Relaxed crystal structures

AlCr2TiN4 (R-3m), relaxed in r2SCAN:
{"group": "R-3m", "cell": {"a": 2.841, "c": 30.461}, "sites": [["Al", "3a", 0, 0, 0], ["Cr", "6c", 0, 0, 0.4133], ["Ti", "3b", 0, 0, 0.5], ["N", "6c", 0, 0, 0.2099], ["N", "6c", 0, 0, 0.2958]]}

AlCr2TiN4 (R-3m), relaxed in r2SCAN:
{"group": "R-3m", "cell": {"a": 2.951, "c": 28.446}, "sites": [["Al", "3a", 0, 0, 0], ["Ti", "3b", 0, 0, 0.5], ["Cr", "6c", 0, 0, 0.2497], ["N", "6c", 0, 0, 0.1236], ["N", "6c", 0, 0, 0.3732]]}

AlCr2TiN4 (P4/mmm), relaxed in r2SCAN:
{"group": "P4/mmm", "cell": {"a": 2.929, "c": 8.298}, "sites": [["Al", "1a", 0, 0, 0], ["Ti", "1b", 0, 0, 0.5], ["Cr", "2h", 0.5, 0.5, 0.2492], ["N", "1c", 0.5, 0.5, 0], ["N", "1d", 0.5, 0.5, 0.5], ["N", "2g", 0, 0, 0.2406]]}

AlCr2TiN4 (P3m1), relaxed in r2SCAN:
{"group": "P3m1", "cell": {"a": 3.012, "c": 19.407}, "sites": [["N", "1a", 0, 0, 0], ["Ti", "1c", "2/3", "1/3", 0.054], ["N", "1b", "1/3", "2/3", 0.1191], ["Ti", "1a", 0, 0, 0.1806], ["N", "1c", "2/3", "1/3", 0.2446], ["Cr", "1b", "1/3", "2/3", 0.3046], ["N", "1a", 0, 0, 0.3635], ["Cr", "1c", "2/3", "1/3", 0.4223], ["N", "1b", "1/3", "2/3", 0.4832], ["Cr", "1a", 0, 0, 0.5395], ["N", "1c", "2/3", "1/3", 0.6021], ["Cr", "1b", "1/3", "2/3", 0.6543], ["N", "1a", 0, 0, 0.7355], ["Al", "1c", "2/3", "1/3", 0.7747], ["N", "1c", "2/3", "1/3", 0.8692], ["Al", "1a", 0, 0, 0.906]]}

AlCr2TiN4 (P3m1), relaxed in r2SCAN:
{"group": "P3m1", "cell": {"a": 3.024, "c": 19.65}, "sites": [["N", "1a", 0, 0, 0], ["Ti", "1c", "2/3", "1/3", 0.0512], ["N", "1b", "1/3", "2/3", 0.1166], ["Ti", "1a", 0, 0, 0.1776], ["N", "1c", "2/3", "1/3", 0.2403], ["Cr", "1b", "1/3", "2/3", 0.2985], ["N", "1a", 0, 0, 0.3576], ["Cr", "1c", "2/3", "1/3", 0.4143], ["N", "1b", "1/3", "2/3", 0.4756], ["Cr", "1a", 0, 0, 0.5306], ["N", "1c", "2/3", "1/3", 0.5946], ["Cr", "1b", "1/3", "2/3", 0.6415], ["N", "1b", "1/3", "2/3", 0.7428], ["Al", "1c", "2/3", "1/3", 0.7754], ["N", "1c", "2/3", "1/3", 0.8715], ["Al", "1a", 0, 0, 0.9048]]}

AlCr2TiN4 (P3m1), relaxed in r2SCAN:
{"group": "P3m1", "cell": {"a": 3.016, "c": 95.827}, "sites": [["N", "1a", 0, 0, 0], ["Ti", "1c", "2/3", "1/3", 0.0105], ["N", "1b", "1/3", "2/3", 0.0238], ["Ti", "1a", 0, 0, 0.0366], ["N", "1c", "2/3", "1/3", 0.0492], ["Ti", "1b", "1/3", "2/3", 0.0618], ["N", "1a", 0, 0, 0.0745], ["Ti", "1c", "2/3", "1/3", 0.0872], ["N", "1b", "1/3", "2/3", 0.0999], ["Ti", "1a", 0, 0, 0.1126], ["N", "1c", "2/3", "1/3", 0.1252], ["Ti", "1b", "1/3", "2/3", 0.1379], ["N", "1a", 0, 0, 0.1506], ["Ti", "1c", "2/3", "1/3", 0.1633], ["N", "1b", "1/3", "2/3", 0.176], ["Ti", "1a", 0, 0, 0.1885], ["N", "1c", "2/3", "1/3", 0.2013], ["Ti", "1b", "1/3", "2/3", 0.2141], ["N", "1a", 0, 0, 0.2267], ["Ti", "1c", "2/3", "1/3", 0.2391], ["N", "1b", "1/3", "2/3", 0.252], ["Cr", "1a", 0, 0, 0.2643], ["N", "1c", "2/3", "1/3", 0.276], ["Cr", "1b", "1/3", "2/3", 0.2882], ["N", "1a", 0, 0, 0.2999], ["Cr", "1c", "2/3", "1/3", 0.3121], ["N", "1b", "1/3", "2/3", 0.3239], ["Cr", "1a", 0, 0, 0.3361], ["N", "1c", "2/3", "1/3", 0.3479], ["Cr", "1b", "1/3", "2/3", 0.36], ["N", "1a", 0, 0, 0.3718], ["Cr", "1c", "2/3", "1/3", 0.3839], ["N", "1b", "1/3", "2/3", 0.3958], ["Cr", "1a", 0, 0, 0.4079], ["N", "1c", "2/3", "1/3", 0.4198], ["Cr", "1b", "1/3", "2/3", 0.4318], ["N", "1a", 0, 0, 0.4437], ["Cr", "1c", "2/3", "1/3", 0.4557], ["N", "1b", "1/3", "2/3", 0.4677], ["Cr", "1a", 0, 0, 0.4797], ["N", "1c", "2/3", "1/3", 0.4917], ["Cr", "1b", "1/3", "2/3", 0.5036], ["N", "1a", 0, 0, 0.5156], ["Cr", "1c", "2/3", "1/3", 0.5276], ["N", "1b", "1/3", "2/3", 0.5396], ["Cr", "1a", 0, 0, 0.5515], ["N", "1c", "2/3", "1/3", 0.5635], ["Cr", "1b", "1/3", "2/3", 0.5754], ["N", "1a", 0, 0, 0.5875], ["Cr", "1c", "2/3", "1/3", 0.5994], ["N", "1b", "1/3", "2/3", 0.6115], ["Cr", "1a", 0, 0, 0.6233], ["N", "1c", "2/3", "1/3", 0.6355], ["Cr", "1b", "1/3", "2/3", 0.6472], ["N", "1a", 0, 0, 0.6594], ["Cr", "1c", "2/3", "1/3", 0.6711], ["N", "1b", "1/3", "2/3", 0.6836], ["Cr", "1a", 0, 0, 0.6949], ["N", "1c", "2/3", "1/3", 0.7076], ["Cr", "1b", "1/3", "2/3", 0.718], ["N", "1a", 0, 0, 0.7355], ["Al", "1c", "2/3", "1/3", 0.7428], ["N", "1c", "2/3", "1/3", 0.7624], ["Al", "1a", 0, 0, 0.7692], ["N", "1a", 0, 0, 0.7888], ["Al", "1c", "2/3", "1/3", 0.7956], ["N", "1c", "2/3", "1/3", 0.8152], ["Al", "1a", 0, 0, 0.822], ["N", "1a", 0, 0, 0.8416], ["Al", "1c", "2/3", "1/3", 0.8484], ["N", "1c", "2/3", "1/3", 0.868], ["Al", "1a", 0, 0, 0.8748], ["N", "1a", 0, 0, 0.8944], ["Al", "1c", "2/3", "1/3", 0.9012], ["N", "1c", "2/3", "1/3", 0.9208], ["Al", "1a", 0, 0, 0.9277], ["N", "1a", 0, 0, 0.9472], ["Al", "1c", "2/3", "1/3", 0.9541], ["N", "1c", "2/3", "1/3", 0.9737], ["Al", "1a", 0, 0, 0.9805]]}

AlCr2TiN4 (Imma), relaxed in r2SCAN:
{"group": "Imma", "cell": {"a": 5.906, "b": 5.807, "c": 8.308}, "sites": [["Al", "4a", 0, 0, 0], ["Cr", "4b", 0, 0, 0.5], ["Ti", "4c", 0.25, 0.25, 0.25], ["Cr", "4d", 0.25, 0.25, 0.75], ["N", "8h", 0, 0.9955, 0.2461], ["N", "8i", 0.2408, 0.25, 0.9985]]}
